Relaxed structures: P4/mmm MnAl(101) on I-42d ZnCN2(100)

2 cells of MnAl(101) on 1 of ZnCN2(100), with [010] along [001]; the film is strained by −2.4% and −3.2% in the plane and +3.1% along its normal. The learned potential PET-MAD placed the film on the substrate, for up to three pairs of terminations. DFT then relaxed up to 6 Å on each side of the interface, with the rest of the substrate held and the rest of the film rigid, and the same atoms of each slab alone.

The strained slab of P4/mmm MnAl(101) alone (24 Al and 24 Mn atoms), relaxed in r2SCAN+rVV10:
48
Lattice="5.4492 0 0 0 8.6927 0 0 0 25.6" pbc="T T F"
Al 1.037 0.279 7.202
Al 3.762 0.279 7.202
Al 1.037 4.625 7.202
Al 3.762 4.625 7.202
Mn 2.4 2.459 7.359
Mn 5.124 2.459 7.359
Mn 2.4 6.805 7.359
Mn 5.124 6.805 7.359
Mn 2.4 4.132 9.546
Mn 5.124 4.132 9.546
Mn 2.4 8.479 9.546
Mn 5.124 8.479 9.546
Al 1.037 1.944 9.55
Al 3.762 1.944 9.55
Al 1.037 6.29 9.55
Al 3.762 6.29 9.55
Mn 2.4 1.538 11.741
Mn 5.124 1.538 11.741
Al 1.037 3.71 11.724
Al 3.762 3.71 11.724
Mn 2.4 5.885 11.741
Mn 5.124 5.885 11.741
Al 1.037 8.057 11.724
Al 3.762 8.057 11.724
Al 1.037 1.055 13.927
Al 3.762 1.055 13.927
Mn 2.4 3.228 13.927
Mn 5.124 3.228 13.927
Al 1.037 5.401 13.927
Al 3.762 5.401 13.927
Mn 2.4 7.574 13.927
Mn 5.124 7.574 13.927
Mn 2.4 0.558 16.181
Mn 5.124 0.558 16.181
Al 1.037 2.732 16.181
Al 3.762 2.732 16.181
Mn 2.4 4.905 16.181
Mn 5.124 4.905 16.181
Al 1.037 7.078 16.181
Al 3.762 7.078 16.181
Al 1.037 0.062 18.435
Al 3.762 0.062 18.435
Mn 2.4 2.236 18.435
Mn 5.124 2.236 18.435
Al 1.037 4.409 18.435
Al 3.762 4.409 18.435
Mn 2.4 6.582 18.435
Mn 5.124 6.582 18.435
